Relaxed structures: amorphous SiO2/HfO2 with an oxide layer of 75% Mo and 25% Ra

Each slab has the added oxide between SiO2 below and HfO2 above. Learned potentials melted, quenched and relaxed it. DFT then relaxed only its middle, for up to 12 steps.

A slab (Hf24Mo6O116Ra2Si24), relaxed in r2SCAN:
172
Lattice="10.5 0 0 0 10.5 0 0 0 31" pbc="T T F"
O 0.204 5.249 5.416
O 2.096 7.242 5.549
O 9.776 2.42 5.671
O 7.091 1.838 5.817
O 10 7.893 5.772
O 7.37 8.236 5.754
O 4.869 7.239 5.885
O 8.949 10.359 5.88
Si 0.604 6.722 6.037
Si 8.625 1.405 6.303
Si 10.411 3.842 6.253
O 4.255 3.054 6.421
Si 3.409 7.758 6.394
Si 8.78 8.806 6.353
O 3.461 9.398 6.419
Si 6.324 7.329 6.607
Si 5.748 2.313 6.704
O 1.421 3.504 6.836
O 7.015 5.874 6.796
O 5.224 0.851 7.225
O 9.135 4.276 7.166
Si 2.862 2.906 7.343
Si 3.783 0.12 7.45
O 2.651 1.291 7.412
O 6.499 3.457 7.576
Si 7.624 4.631 7.62
O 0.657 6.54 7.654
O 8.755 1.414 7.946
O 3.221 7.095 7.872
O 8.639 8.682 8.002
O 6.136 8.044 8.071
Si 1.826 6.92 8.695
O 3.176 3.6 8.801
O 3.758 9.966 8.911
Si 7.291 8.768 8.961
O 7.843 4.937 9.184
O 7.026 10.352 9.209
Si 8.111 1.039 9.369
O 1.718 8.325 9.519
O 1.989 5.729 9.784
Si 2.414 4.197 10.082
Si 2.981 9.198 10.092
O 7.426 2.255 10.234
O 5.795 6.338 10.22
O 7.867 8.181 10.331
O 1.119 3.328 10.504
Si 6.97 5.213 10.547
O 9.196 0.726 10.551
O 4.034 8.223 10.845
O 2.502 10.272 11.193
O 3.449 4.003 11.286
Si 5.076 7.18 11.427
O 6.09 4.184 11.496
Si 8.366 1.803 11.559
O 8 5.941 11.591
Si 7.824 7.539 11.8
O 9.428 2.995 11.901
Si 0.531 2.934 11.957
O 0.115 9.499 12.056
Si 4.65 4.495 12.211
O 6.276 7.908 12.292
O 4.437 6.099 12.44
Si 1.403 10.438 12.361
O 1.098 1.521 12.51
O 7.646 1.227 12.813
O 0.936 4.113 13.047
O 8.755 8.112 12.96
O 4.377 3.829 13.674
Mo 0.042 8.512 13.73
O 1.712 9.669 13.805
O 0.625 6.897 13.939
O 4.145 0.27 14.204
Ra 7 9.939 14.33
Mo 10.368 4.49 14.535
O 8.834 5.623 14.484
O 9.625 3.001 14.781
O 6.421 4.501 14.865
O 9.836 9.14 15.153
Mo 4.628 4.203 15.507
Si 7.554 5.474 15.46
O 3.506 5.634 15.719
O 3.438 8.263 15.7
Mo 3.478 10.147 15.656
O 0.839 4.617 15.945
O 3.874 2.768 16.024
O 6.928 6.864 15.988
O 2.142 0.512 16.338
O 8.202 4.633 16.729
Si 3.167 6.981 16.662
O 4.847 10.382 16.812
O 6.856 1.995 17.01
O 7.612 9.569 17.025
O 1.648 6.981 17.15
O 5.39 4.475 17.259
O 9.546 2.483 17.735
Mo 7.99 3.154 17.75
O 9.204 7.078 17.724
Hf 7.407 7.72 17.725
O 4.182 6.885 17.909
Ra 1.684 2.768 17.964
Hf 6.483 0.226 18.134
Hf 0.396 6.936 18.659
Hf 4.991 5.376 18.987
O 6.256 8.995 19.135
O 7.599 3.982 19.284
O 6.641 6.571 19.336
O 4.9 1.058 19.364
O 0.511 5.131 19.383
O 7.63 1.13 19.515
O 3.291 4.436 19.665
O 1.775 8.214 19.713
O 2.36 0.677 19.955
O 10.283 1.147 19.98
O 9.798 8.245 20.009
Hf 0.51 9.922 20.417
Mo 3.922 0.707 20.734
O 5.564 4.45 20.791
Hf 5.93 7.962 20.835
O 4.293 6.731 20.863
Hf 8.651 1.331 21.173
O 9.348 3.303 21.171
O 4.316 9.427 21.199
Hf 7.57 4.511 21.266
Hf 0.34 4.583 21.299
Hf 2.729 7.864 21.378
O 4.095 2.225 21.628
Hf 3.674 4.267 21.572
O 9.367 5.978 21.591
O 1.796 3.273 21.812
Hf 8.925 7.984 21.832
O 7.171 9.216 21.799
O 9.543 9.977 21.793
O 1.859 6.105 21.915
O 7.022 6.516 21.925
O 7.141 2.664 21.972
O 1.746 9.578 21.964
O 0.187 4.474 23.549
O 0.187 0.976 23.552
O 5.436 0.975 23.553
O 5.436 4.475 23.554
O 0.186 7.981 23.551
O 5.436 7.974 23.55
O 2.715 0.979 23.746
O 2.715 4.478 23.748
O 7.963 4.472 23.748
O 2.714 7.98 23.743
O 7.964 7.976 23.749
O 7.965 0.973 23.751
Hf 1.601 2.728 24.034
Hf 6.849 2.722 24.038
Hf 1.6 6.23 24.031
Hf 6.85 6.224 24.036
Hf 1.597 9.73 24.032
Hf 6.85 9.725 24.037
Hf 4.184 0.976 25.137
Hf 9.438 0.974 25.139
Hf 4.186 4.477 25.139
Hf 9.437 4.473 25.135
Hf 4.184 7.978 25.134
Hf 9.437 7.977 25.137
O 0.232 2.728 25.507
O 5.481 2.725 25.511
O 0.233 6.229 25.505
O 5.483 6.229 25.511
O 0.228 9.73 25.507
O 5.475 9.725 25.505
O 3.039 2.729 25.563
O 8.29 2.725 25.565
O 3.04 6.23 25.558
O 8.292 6.224 25.56
O 3.033 9.729 25.562
O 8.285 9.725 25.57

A slab (Hf24Mo6O116Ra2Si24), relaxed in r2SCAN:
172
Lattice="10.5 0 0 0 10.5 0 0 0 31" pbc="T T F"
O 7.592 0.254 5.468
O 5.003 0.852 5.459
O 8.409 8.034 5.474
O 2.281 0.068 5.745
O 10.147 10.115 5.694
O 7.334 5.437 5.846
O 4.732 4.597 5.909
O 6.743 2.852 6.014
Si 8.635 9.6 5.996
Si 6.46 1.243 6.129
O 3.147 2.494 6.212
O 2.041 4.934 6.182
Si 3.574 0.929 6.257
O 9.927 5.965 6.279
Si 8.407 6.592 6.304
Si 6.264 4.363 6.464
Si 3.355 4.049 6.597
Si 0.918 10.482 6.643
Si 0.693 5.272 7.05
O 0.814 1.424 7.365
O 8.428 9.501 7.605
O 3.861 0.274 7.733
O 6.341 0.931 7.721
O 0.218 3.897 7.715
O 7.872 6.981 7.796
O 0.94 9.397 7.847
O 5.873 8.886 7.912
O 6.105 4.55 8.096
O 3.555 4.084 8.223
O 1.153 6.205 8.277
Si 7.405 8.448 8.301
Si 5.293 10.36 8.374
Si 0.314 2.493 8.456
O 9.287 2.164 8.849
Si 4.897 4.13 9.136
Si 0.616 9.488 9.441
O 1.235 2.46 9.835
Si 1.284 6.698 9.762
O 4.982 2.663 9.853
O 7.66 8.5 9.894
O 5.33 0.067 9.96
O 0.347 7.995 9.984
O 9.897 10.429 9.967
O 2.842 7.039 10.092
O 1.975 10.005 10.125
Si 9.134 1.334 10.228
O 4.689 5.171 10.357
O 0.678 5.494 10.625
O 5.438 7.603 10.727
O 7.657 1.274 10.839
Si 4.921 1.373 10.853
Si 4.185 6.609 10.898
O 7.665 6.142 11.146
Si 7.02 7.642 11.101
O 9.766 2.281 11.409
Si 0.877 2.386 11.463
O 3.588 0.856 11.569
Si 2.319 10.391 11.65
O 7.412 3.738 12.103
O 1.253 0.985 12.2
O 5.71 1.768 12.213
Si 7.27 2.138 12.189
Si 0.629 5.177 12.197
O 1.347 3.706 12.289
Si 8.036 5.185 12.402
O 3.79 6.696 12.476
O 2.397 9.004 12.504
O 7.31 8.268 12.563
O 9.61 5.059 12.686
O 1.285 6.456 12.941
Si 2.531 7.494 13.135
O 7.945 1.595 13.557
O 7.411 5.894 13.739
Mo 7.185 7.652 14.404
O 5.551 7.617 14.734
O 2.649 7.674 14.741
O 7.621 9.61 14.67
O 0.25 8.806 14.83
O 0.541 2.812 14.991
Mo 7.725 0.798 15.233
O 7.122 2.921 15.735
O 9.207 0.827 16.043
O 8.023 7.362 15.974
Mo 1.314 8.18 15.981
O 2.409 4.566 16.249
Mo 1.506 3.042 16.358
O 6.434 0.579 16.498
O 0.313 6.653 16.615
O 2.633 1.675 16.657
O 2.014 9.556 16.853
O 5.577 5.152 17.042
Mo 7.019 4.057 17.071
O 8.532 4.98 17.068
O 2.726 7.053 17.255
O 5.756 8.291 17.285
O 10.065 8.758 17.448
O 0.576 3.624 17.831
Hf 4.597 6.836 17.754
Hf 8.868 6.935 17.895
Hf 1.477 5.562 17.956
Hf 6.418 9.911 18.152
Hf 2.688 0.484 18.36
O 0.528 0.707 18.449
O 8.255 0.64 18.518
O 6.947 3.124 18.544
Mo 9.68 10.07 18.59
O 4.517 10.305 18.666
O 8.023 8.708 18.88
O 10.403 6.207 19.2
O 2.944 5.391 19.276
O 7.65 6.177 19.263
O 2.85 2.096 19.513
O 4.502 7.478 19.58
O 2.45 9.546 19.875
Ra 9.333 2.703 20.063
O 9.957 9.566 20.31
O 6.305 10.307 20.264
Hf 4.506 9.286 20.708
O 5.552 5.204 20.87
Ra 5.717 2.425 21.034
Hf 3.764 5.977 20.973
O 0.849 4.203 21.075
Hf 7.176 6.249 21.187
Hf 7.87 9.415 21.227
Hf 2.084 2.621 21.264
Hf 10.412 6.001 21.283
O 0.853 1.064 21.416
O 6.249 8.078 21.401
O 0.927 7.619 21.514
Hf 1.328 9.587 21.468
O 8.681 4.786 21.62
O 3.715 0.522 21.749
O 8.797 7.562 21.741
O 8.453 0.7 21.802
O 3.483 4.078 21.801
O 3.538 7.851 21.83
O 2.156 2.496 23.399
O 7.405 2.499 23.41
O 2.154 6 23.403
O 7.401 6.002 23.416
O 2.152 9.491 23.399
O 7.399 9.495 23.412
O 4.685 2.495 23.6
O 9.932 2.497 23.604
O 4.684 5.995 23.597
O 9.93 5.997 23.604
O 4.681 9.493 23.605
O 9.928 9.492 23.608
Hf 3.572 0.744 23.882
Hf 8.82 0.745 23.894
Hf 3.57 4.245 23.882
Hf 8.818 4.246 23.897
Hf 3.567 7.743 23.885
Hf 8.814 7.745 23.898
Hf 0.91 2.493 24.988
Hf 6.155 2.494 24.994
Hf 0.904 5.994 24.99
Hf 6.149 5.994 24.997
Hf 0.908 9.491 24.989
Hf 6.153 9.493 24.997
O 2.203 0.741 25.353
O 5.008 0.746 25.416
O 7.45 0.747 25.365
O 10.263 0.745 25.417
O 2.203 4.24 25.356
O 5.006 4.247 25.414
O 7.449 4.242 25.371
O 10.262 4.247 25.418
O 2.203 7.747 25.363
O 5.006 7.741 25.416
O 7.449 7.749 25.377
O 10.261 7.742 25.421

A slab (Hf24Mo6O116Ra2Si24), relaxed in r2SCAN:
172
Lattice="10.5 0 0 0 10.5 0 0 0 31" pbc="T T F"
O 1.678 7.81 5.364
O 2.26 10.498 5.597
O 1.025 2.388 5.806
O 9.948 6.637 5.829
O 1.518 5.007 5.862
O 4.038 8.484 6.016
O 7.526 5.428 6.135
Si 1.042 6.544 6.145
Si 2.509 8.99 6.122
Si 2.102 1.363 6.472
O 3.497 2.172 6.462
O 5.747 3.474 6.537
O 5.216 6.1 6.497
O 5.687 0.768 6.622
Si 0.705 3.779 6.581
O 9.637 4.157 6.555
Si 9.001 5.64 6.683
Si 6.244 4.941 6.982
Si 4.938 7.596 7.024
Si 4.978 2.168 7.076
O 6.199 8.6 7.297
O 1.365 6.654 7.744
O 2.074 9.091 7.675
Si 6.011 10.142 7.763
O 1.629 1.094 8.02
O 0.963 3.523 8.184
O 8.922 6.267 8.175
O 7.383 0.137 8.431
O 4.189 7.248 8.393
O 9.574 1.588 8.48
O 6.573 4.87 8.589
O 4.911 2.234 8.719
Si 1.471 7.997 8.67
Si 0.591 2.062 8.824
O 4.709 10.22 8.789
O 10.448 8.305 9.097
Si 8.236 1.189 9.299
O 7.418 2.559 9.39
Si 9.246 7.253 9.458
Si 4.666 1 9.77
Si 7.091 4.027 9.893
Si 3.929 7.371 9.956
O 2.391 7.883 10.012
O 7.861 7.895 10.125
O 0.85 1.903 10.385
O 5.128 8.309 10.502
O 10.013 6.456 10.641
O 8.71 0.6 10.738
O 3.358 0.907 10.706
O 8.442 4.478 10.681
O 5.926 0.91 10.789
O 4.071 5.976 10.755
O 5.916 4.109 11.003
Si 6.582 8.014 11.171
O 0.544 4.2 11.482
Si 9.71 5.112 11.452
Si 5.254 5.402 11.714
Si 0.792 2.645 11.811
O 6.402 6.563 11.896
O 6.64 9.267 12.216
Si 6.123 0.329 12.291
Si 3.099 0.899 12.318
Si 8.955 0.867 12.324
O 9.93 2.155 12.569
O 2.215 2.285 12.552
O 7.442 1.054 12.95
O 2.082 10.256 12.878
O 4.62 0.627 12.967
O 9.419 5.505 13.017
O 9.828 10.16 12.966
O 4.601 4.945 13.106
O 1.718 5.72 13.509
O 0.789 8.077 13.479
Si 0.742 9.726 13.659
Mo 10.181 6.749 14.181
Mo 3.156 5.153 14.305
O 8.859 7.709 14.499
O 2.68 3.661 15.063
O 0.776 10.04 15.244
O 3.571 6.31 15.537
O 7.628 5.451 15.803
O 0.232 6.186 15.79
O 5.335 3.708 15.979
O 1.103 1.717 16.558
Mo 6.726 4.4 16.83
Mo 0.91 0.102 17.096
O 9.456 8.347 17.318
O 1.51 8.523 17.29
O 7.716 3.135 17.427
O 6.773 7.939 17.372
Ra 3.29 3.1 17.523
Ra 4.129 8.06 17.519
Hf 0.636 6.859 17.71
O 9.953 0.23 18.081
O 2.362 0.249 18.233
O 2.199 5.736 18.207
O 5.894 5.325 18.277
O 9.181 6.08 18.326
Mo 8.175 7.749 18.31
O 5.906 0.042 18.646
O 8.235 9.07 19.69
O 0.566 6.895 19.898
O 4.147 1.544 19.97
O 0.663 1.567 20.044
O 4.116 6.797 20.01
O 7.507 6.765 20.008
O 0.556 4.345 20.12
O 3.991 4.252 20.056
Hf 9.487 0.331 20.238
O 7.627 4.218 20.223
O 0.658 9.554 20.178
O 4.08 9.562 20.199
Mo 5.65 0.422 20.279
O 7.489 1.113 20.277
Hf 5.792 5.501 20.291
Hf 2.327 5.604 20.265
Hf 2.307 0.311 20.378
Hf 9.315 5.466 20.382
Hf 7.598 2.812 21.628
Hf 0.612 2.94 21.586
Hf 4.05 2.985 21.622
Hf 4.087 8.104 21.596
Hf 0.592 8.165 21.592
Hf 7.647 8.155 21.577
O 9.377 1.786 21.732
O 2.389 1.782 21.821
O 5.759 1.808 21.78
O 2.32 7.034 21.767
O 9.339 6.985 21.785
O 5.87 7.078 21.822
O 6.041 9.649 21.753
O 2.337 4.332 22.036
O 5.771 4.32 22.036
O 9.296 9.582 21.994
O 9.369 4.27 22.09
O 2.341 9.547 22.064
O 0.598 3.184 23.713
O 4.095 3.182 23.71
O 7.597 3.182 23.711
O 0.597 8.438 23.698
O 4.097 8.432 23.699
O 7.594 8.435 23.7
O 0.596 0.463 23.895
O 4.096 0.458 23.894
O 7.596 0.459 23.897
O 0.597 5.709 23.893
O 4.097 5.706 23.905
O 7.598 5.707 23.903
Hf 2.346 4.592 24.194
Hf 5.847 4.592 24.195
Hf 9.347 4.591 24.195
Hf 2.346 9.844 24.181
Hf 5.845 9.842 24.179
Hf 9.346 9.845 24.18
Hf 0.597 1.925 25.293
Hf 4.096 1.924 25.289
Hf 7.596 1.924 25.291
Hf 0.597 7.179 25.28
Hf 4.097 7.181 25.286
Hf 7.598 7.181 25.286
O 9.343 8.47 25.649
O 2.346 0.775 25.712
O 5.845 0.776 25.71
O 9.346 0.775 25.714
O 2.348 3.218 25.666
O 5.845 3.218 25.664
O 9.345 3.217 25.668
O 2.342 6.03 25.715
O 5.847 6.031 25.718
O 9.35 6.032 25.715
O 2.345 8.47 25.652
O 5.844 8.471 25.653

A slab (Hf24Mo6O116Ra2Si24), relaxed in r2SCAN:
172
Lattice="10.5 0 0 0 10.5 0 0 0 31" pbc="T T F"
O 0.426 2.668 5.335
O 5.72 2.302 5.4
O 3.056 2.138 5.457
O 8.345 2.953 5.488
O 6.562 4.777 5.966
Si 6.883 3.196 6.095
Si 4.426 1.811 6.248
Si 9.728 3.36 6.196
Si 1.737 2.535 6.291
O 10.031 4.957 6.321
O 4.343 6.039 6.29
O 3.531 8.483 6.369
O 1.696 6.511 6.469
O 4.562 0.267 6.625
Si 3.181 6.99 6.87
Si 5.746 5.693 7.015
O 1.871 3.975 7.06
Si 0.891 5.282 7.161
O 1.403 1.349 7.367
O 6.633 6.939 7.503
Si 4.098 9.515 7.491
O 4.299 2.592 7.671
O 6.863 2.815 7.69
O 9.836 2.84 7.75
O 9.449 0.381 8.225
Si 0.095 1.511 8.323
O 5.412 4.876 8.376
O 5.341 8.984 8.38
Si 5.512 3.273 8.49
O 3.284 7.019 8.505
O 7.892 8.933 8.552
O 2.936 9.624 8.643
O 0.522 5.616 8.699
Si 6.588 8.017 8.707
O 0.982 8.054 9.323
Si 8.56 10.136 9.336
Si 2.603 8.241 9.41
O 8.905 6.5 9.633
Si 0.027 6.761 9.685
O 0.419 1.742 9.924
O 7.447 0.601 10.026
O 5.441 2.873 10.024
O 6.557 7.256 10.164
O 9.419 9.467 10.545
Si 7.71 6.227 10.731
O 3.321 8.425 10.869
O 7.091 4.72 10.964
O 0.404 6.605 11.233
Si 6.092 3.485 11.375
O 5.286 10.363 11.397
Si 6.755 0.573 11.508
Si 0.472 1.862 11.552
Si 4.246 9.226 11.95
O 6.735 2.127 12.036
O 1.934 1.436 12.091
O 0.175 3.39 12.072
Si 9.293 9.822 12.133
O 8.409 6.599 12.151
O 10.007 0.773 12.297
O 4.892 4.041 12.314
O 7.713 10.126 12.447
Si 9.972 6.917 12.517
O 5.163 8.111 12.736
O 9.96 8.528 12.899
O 3.282 9.938 13.047
O 2.36 4.223 13.253
Si 2.69 0.892 13.416
Si 0.721 4.273 13.365
Si 3.845 3.596 13.47
O 0.167 5.82 13.5
O 3.867 1.986 13.645
Mo 5.691 7.982 14.523
O 7.521 7.931 14.578
O 0.219 3.521 14.709
O 1.789 0.85 14.791
O 8.547 4.987 14.783
O 4.429 4.159 14.877
O 3.945 7.289 15.103
O 5.397 9.45 15.273
O 6.051 6.243 15.459
O 7.888 2.593 15.844
Mo 9.158 3.712 15.924
Mo 4.003 5.63 15.942
Hf 7.975 6.54 16.033
O 2.317 5.483 16.212
Mo 1.492 1.571 16.538
O 7.615 10.349 16.537
O 9.594 7.628 16.668
O 10.434 2.417 16.914
O 2.785 2.65 16.875
O 8.766 4.857 17.277
O 6.977 7.742 17.428
O 4.678 5.284 17.502
O 1.674 0.349 17.723
O 1.554 8.012 17.779
Ra 5.59 2.496 17.873
Mo 7.236 9.441 17.913
Mo 10.428 8.066 18.244
O 5.672 10.246 18.319
O 9.145 9.605 18.436
Ra 2.165 5.166 19.094
O 10.134 6.571 19.16
O 3.799 1.185 19.946
O 4.305 3.767 19.925
O 7.335 1.116 20.003
O 0.002 3.889 20.021
O 7.273 3.856 20.021
O 4.176 6.53 19.992
O 0.427 9.006 19.995
O 7.249 9.123 20.023
O 0.316 1.078 20.108
O 7.28 6.389 20.068
O 3.764 9.206 20.221
Hf 2.117 0.02 20.404
Hf 8.928 5.089 20.375
Hf 9.081 0.054 20.459
Hf 5.61 5.284 20.531
Hf 5.466 10.428 20.465
O 1.964 6.738 21.438
Hf 7.291 2.542 21.621
Hf 0.381 2.648 21.576
Hf 3.799 2.662 21.563
Hf 3.786 7.71 21.561
Hf 7.321 7.779 21.606
O 9.2 6.682 21.675
Hf 0.394 7.822 21.703
O 2.11 1.416 21.811
O 5.541 1.444 21.817
O 9.062 1.509 21.866
O 2.096 3.878 22.003
O 5.619 6.674 22.034
O 9.054 9.244 22.011
O 5.597 3.97 22.123
O 8.956 4.023 22.083
O 5.636 9.188 22.052
O 1.975 9.27 22.073
O 0.317 2.823 23.737
O 3.819 2.823 23.733
O 7.327 2.821 23.737
O 0.317 8.074 23.726
O 3.818 8.075 23.727
O 7.322 8.07 23.729
O 0.317 0.101 23.92
O 3.821 0.101 23.922
O 7.32 0.098 23.918
O 0.315 5.348 23.928
O 3.817 5.347 23.93
O 7.32 5.347 23.929
Hf 2.065 4.234 24.219
Hf 5.568 4.235 24.22
Hf 9.067 4.23 24.223
Hf 2.067 9.487 24.207
Hf 5.569 9.484 24.21
Hf 9.068 9.481 24.206
Hf 0.317 1.566 25.316
Hf 3.82 1.57 25.315
Hf 7.321 1.563 25.316
Hf 0.316 6.822 25.312
Hf 3.815 6.823 25.313
Hf 7.318 6.82 25.315
O 2.068 0.419 25.735
O 5.572 0.419 25.738
O 9.066 0.414 25.736
O 2.07 2.861 25.69
O 5.567 2.861 25.69
O 9.069 2.858 25.698
O 2.065 5.673 25.743
O 5.567 5.675 25.742
O 9.065 5.671 25.746
O 2.064 8.114 25.679
O 5.564 8.116 25.685
O 9.068 8.113 25.684

A slab (Hf24Mo6O116Ra2Si24), relaxed in r2SCAN:
172
Lattice="10.5 0 0 0 10.5 0 0 0 31" pbc="T T F"
O 8.34 2.939 5.369
O 9.342 5.638 5.608
O 2.795 9.296 5.799
O 0.24 7.899 5.933
O 4.373 0.968 5.957
O 0.444 3.66 5.967
Si 9.357 4.074 6.055
O 2.63 5.498 6.073
O 7.881 7.636 6.329
O 5.598 9.187 6.379
O 5.832 3.13 6.497
Si 9.432 7.019 6.476
Si 4.148 9.952 6.504
O 2.979 3.093 6.574
Si 1.805 4.212 6.699
O 5.072 6.774 6.667
Si 1.552 8.604 6.672
Si 4.413 2.364 6.805
Si 7.42 2.819 6.777
Si 6.339 7.835 6.943
Si 3.541 6.37 7.122
O 8.438 3.956 7.453
O 2.469 7.542 7.536
O 0.802 9.751 7.535
O 7.462 1.465 7.71
O 9.897 6.681 8.016
O 3.784 10.035 8.097
O 1.189 4.68 8.156
O 4.423 2.023 8.394
O 3.766 5.393 8.396
O 6.7 7.83 8.521
Si 0.62 0.262 8.775
O 9.77 1.144 8.761
O 1.883 1.278 8.775
Si 3.447 0.871 8.958
Si 0.252 5.694 9.017
Si 8.202 1.289 9.165
O 7.73 10.228 9.588
Si 7.499 8.592 9.831
Si 3.835 5.296 9.966
O 0.762 6.852 10.008
O 10.041 4.662 10.125
O 7.683 2.392 10.197
O 0.732 10.02 10.204
O 8.902 7.912 10.312
O 5.364 4.996 10.378
O 2.799 4.151 10.503
O 3.766 0.782 10.562
O 3.449 6.718 10.581
O 6.318 8.38 10.977
O 7.837 4.961 11.24
Si 10.46 7.643 11.244
Si 6.284 5.001 11.682
Si 7.28 2.412 11.764
Si 0.574 10.262 11.822
Mo 9.544 4.639 11.912
Si 3.346 0.981 12.127
Si 2.393 3.978 12.073
O 9.847 6.353 12.145
Si 2.94 6.901 12.114
O 7.041 0.865 12.193
O 6.117 3.448 12.242
O 1.5 7.53 12.184
O 10.182 8.974 12.174
O 10.158 0.968 12.35
O 0.76 3.958 12.331
O 2.071 0.027 12.417
Si 5.713 7.902 12.398
O 2.972 2.533 12.524
O 8.632 2.865 12.573
O 6.133 6.313 12.618
O 4.113 7.874 12.708
O 2.976 5.344 12.772
O 4.591 0.575 13.099
Si 6.131 0.183 13.41
O 6.274 9.048 13.45
O 8.944 4.915 13.844
Hf 9.051 1.228 13.955
O 8.92 9.71 14.493
O 6.922 0.884 14.639
O 0.378 1.159 14.974
O 8.867 2.775 15.36
O 8.83 6.867 15.443
O 5.317 5.527 15.509
Mo 8.933 4.578 15.607
Mo 8.658 8.546 15.813
O 2.93 0.561 16.068
Mo 1.458 1.556 16.35
O 1.924 3.239 16.282
O 10.429 4.822 16.547
O 7.557 4.732 16.645
O 7.176 8.786 16.765
O 9.943 8.961 16.953
Mo 5.078 5.352 17.17
Ra 7.004 1.64 17.328
O 10.163 1.501 17.408
O 3.291 5.677 17.398
O 5.198 3.688 17.782
Hf 1.554 4.708 17.905
O 2.082 8.817 17.884
Hf 3.381 10.292 17.997
O 1.822 1.27 18.194
O 5.884 6.57 18.286
O 0.905 6.396 18.636
Hf 0.369 8.315 18.674
O 5.003 9.247 18.709
Hf 6.9 8.342 18.907
O 4.657 1.277 18.972
O 7.888 10.051 19.05
Mo 10.43 1.707 19.218
O 0.482 3.491 19.246
O 8.728 2.308 19.435
O 2.85 3.875 19.366
O 8.893 7.384 19.36
O 10.473 10.366 19.735
O 2.848 10.277 19.896
Hf 4.518 2.956 20.116
O 6.221 3.865 20.347
Ra 3.423 6.813 20.266
O 0.939 8.198 20.683
Hf 4.845 10.356 20.71
O 6.399 8.909 20.824
O 1.094 1.694 20.883
O 6.476 1.159 21.003
Hf 9.774 6.702 21.082
Hf 8.019 10.259 21.065
Hf 7.794 3.146 21.192
Hf 1.769 3.714 21.235
O 0.874 5.407 21.25
Hf 1.602 10.058 21.305
O 8.774 4.928 21.529
O 3.872 1.594 21.567
O 3.618 4.508 21.59
O 8.948 1.469 21.732
O 9.049 8.555 21.71
O 3.595 8.955 21.704
O 2.329 3.262 23.288
O 7.58 3.261 23.278
O 2.33 6.761 23.289
O 7.581 6.761 23.278
O 2.329 10.263 23.289
O 7.58 10.262 23.279
O 4.855 3.257 23.483
O 10.107 3.259 23.478
O 4.855 6.756 23.481
O 10.108 6.759 23.476
O 4.855 10.257 23.483
O 10.107 10.257 23.48
Hf 3.742 1.508 23.775
Hf 8.994 1.508 23.763
Hf 3.742 5.007 23.775
Hf 8.994 5.008 23.763
Hf 3.743 8.507 23.773
Hf 8.995 8.507 23.763
Hf 1.077 3.257 24.871
Hf 6.331 3.256 24.865
Hf 1.076 6.757 24.87
Hf 6.331 6.756 24.864
Hf 1.077 10.256 24.871
Hf 6.331 10.256 24.865
O 2.371 1.51 25.247
O 7.624 1.51 25.235
O 2.371 5.007 25.246
O 7.624 5.009 25.233
O 2.372 8.509 25.245
O 7.623 8.509 25.233
O 5.184 1.506 25.296
O 10.43 1.507 25.291
O 5.184 5.007 25.296
O 10.43 5.008 25.292
O 5.184 8.506 25.296
O 10.43 8.506 25.293
